Relaxed structures: In0.5Ga0.5P/In0.375Al0.625As0.6875P0.3125 on GaAs(001)

Each layer is strained to the substrate's lattice, and an alloy is one quasirandom cell.

A superlattice of the two layers (Al15As15Ga12In21P33), relaxed in r2SCAN:
96
Lattice="7.9917 0 0 0 7.9917 0 0 0 34.5764" pbc="T T T"
Ga 4.001 4.004 0.604
Ga 7.987 4.056 0.627
Ga 4.016 7.958 0.589
In 7.972 7.911 0.652
P 2.005 4.021 1.897
P 5.984 4.097 1.956
P 2.126 7.971 1.991
P 5.866 7.876 2.07
In 5.959 2.028 3.448
Ga 5.942 5.947 3.446
In 2.044 2.033 3.457
In 2.045 5.961 3.499
P 7.869 5.99 4.811
P 0.003 1.989 4.928
P 4.118 5.884 4.956
P 4.005 2.108 5.054
Ga 4.041 4.029 6.421
In 7.954 4.028 6.404
In 7.943 7.948 6.41
In 4.036 7.962 6.42
P 2.105 4.104 7.779
P 5.891 3.999 7.898
P 1.992 7.88 7.894
P 5.992 0.007 8.015
Ga 2.036 5.956 9.245
In 2.03 2.031 9.251
Ga 5.955 2.037 9.271
Ga 5.962 5.966 9.259
P 0.001 5.887 10.516
P 7.882 2.115 10.618
P 4.001 5.997 10.627
P 4.102 1.993 10.73
Ga 4.028 4.027 11.98
Ga 7.946 4.035 11.983
Ga 4.037 7.96 12.016
In 7.957 7.966 11.974
P 2 3.994 13.218
P 2.091 0.018 13.343
P 5.975 4.101 13.362
P 5.908 7.891 13.47
In 2.033 2.052 14.834
In 2.02 5.957 14.794
Ga 5.956 5.962 14.837
In 5.958 2.033 14.856
P 7.9 5.898 16.196
P 0.008 2.108 16.344
P 4.073 5.973 16.288
P 3.986 2.019 16.449
Al 3.972 7.943 17.64
Al 4.009 4.051 17.691
Al 7.974 4.052 17.678
In 0.017 7.952 17.686
P 2.002 4.121 18.986
P 5.988 4.102 19.023
P 2.124 7.885 19.1
As 5.865 7.905 19.146
In 2.074 2.041 20.474
Al 5.957 5.92 20.536
Al 2.043 5.965 20.483
In 5.923 2.084 20.558
As 0.016 5.981 21.857
As 0.025 1.998 22.034
As 3.986 5.875 22.003
P 3.973 2.109 22.146
In 3.993 0.011 23.552
In 0.012 4.039 23.589
Al 3.986 3.973 23.554
In 0.003 7.937 23.574
As 2.113 3.994 25.106
As 5.882 3.992 25.098
As 1.999 0.01 25.221
As 5.993 0.01 25.217
Al 2.034 5.961 26.534
Al 5.954 5.964 26.539
Al 1.982 2.043 26.585
Al 6.009 2.038 26.591
P 0.005 2.124 27.919
As 0.004 5.866 27.875
As 3.989 2.002 28.025
As 3.987 5.99 27.991
In 0.041 0.017 29.35
Al 0.007 3.975 29.412
Al 3.992 4.017 29.428
Al 3.951 7.97 29.421
P 2.009 4.057 30.749
P 5.987 4.068 30.73
As 5.91 7.911 30.847
P 2.085 7.917 30.857
Al 5.977 5.909 32.222
Al 2.026 5.954 32.187
In 2.074 2.024 32.301
In 5.927 2.068 32.294
As 0.012 5.89 33.586
As 3.994 5.96 33.677
As 7.985 2.082 33.827
P 4.014 1.999 33.924
